Relaxed surfaces of CaAu5 (F-43m)

Miller indices refer to the conventional cell with roughly a = 7.8 Å. A slab's termination, or an adsorbate's site, needn't be the most stable one. Unless it was free, the lattice is the bulk crystal's, which may come from another functional.

A (311) slab (50 Au and 10 Ca atoms), relaxed in r2SCAN with the first 18 atoms held:
60
Lattice="5.511 0 0 0 18.2779 0 0 0 26.7695" pbc="T T F"
Au 2.755 5.816 11.329
Au 0 14.955 11.329
Au 2.755 0.835 12.21
Au 0 9.973 12.21
Ca 0 4.985 13.092
Ca 2.755 14.124 13.092
Au 2.755 3.321 13.382
Au 1.381 7.892 13.387
Au 4.13 7.892 13.387
Au 0 12.46 13.382
Au 1.375 17.031 13.387
Au 4.136 17.031 13.387
Au 0 1.662 13.679
Au 2.755 10.801 13.679
Au 2.755 5.819 14.56
Au 0 14.958 14.56
Ca 2.755 0.831 15.442
Ca 0 9.97 15.442
Au 0 0.072 7.938
Ca 2.755 4.365 8.531
Au 0 2.605 8.558
Au 1.423 7.375 8.625
Au 4.088 7.375 8.625
Ca 0 13.222 8.557
Au 1.348 16.089 8.596
Au 4.163 16.089 8.596
Au 2.755 11.29 8.662
Au 0 9.996 9.127
Au 2.755 1.018 9.2
Au 0 5.121 9.595
Au 2.755 14.046 9.713
Ca 0 0.045 10.803
Ca 2.755 9.114 10.781
Au 1.367 3.047 11.029
Au 4.144 3.047 11.029
Au 0 7.441 11.017
Au 1.385 12.073 11.046
Au 4.126 12.073 11.046
Au 2.755 16.579 10.978
Au 0 6.56 15.676
Au 1.408 12.83 15.739
Au 4.103 12.83 15.739
Au 0 17.687 15.663
Au 1.356 3.668 15.753
Au 4.155 3.668 15.753
Au 2.755 8.385 15.803
Au 2.755 15.981 15.811
Au 0 1.718 17.333
Ca 0 15.08 17.583
Ca 2.755 5.847 17.695
Au 2.755 11.557 17.888
Au 2.755 2.332 17.972
Au 0 11.712 17.995
Au 2.755 14.274 17.96
Au 1.441 17.726 18.035
Au 4.07 17.726 18.035
Au 1.371 9.188 18.101
Au 4.14 9.188 18.101
Au 0 4.293 18.169
Au 0 6.886 18.488
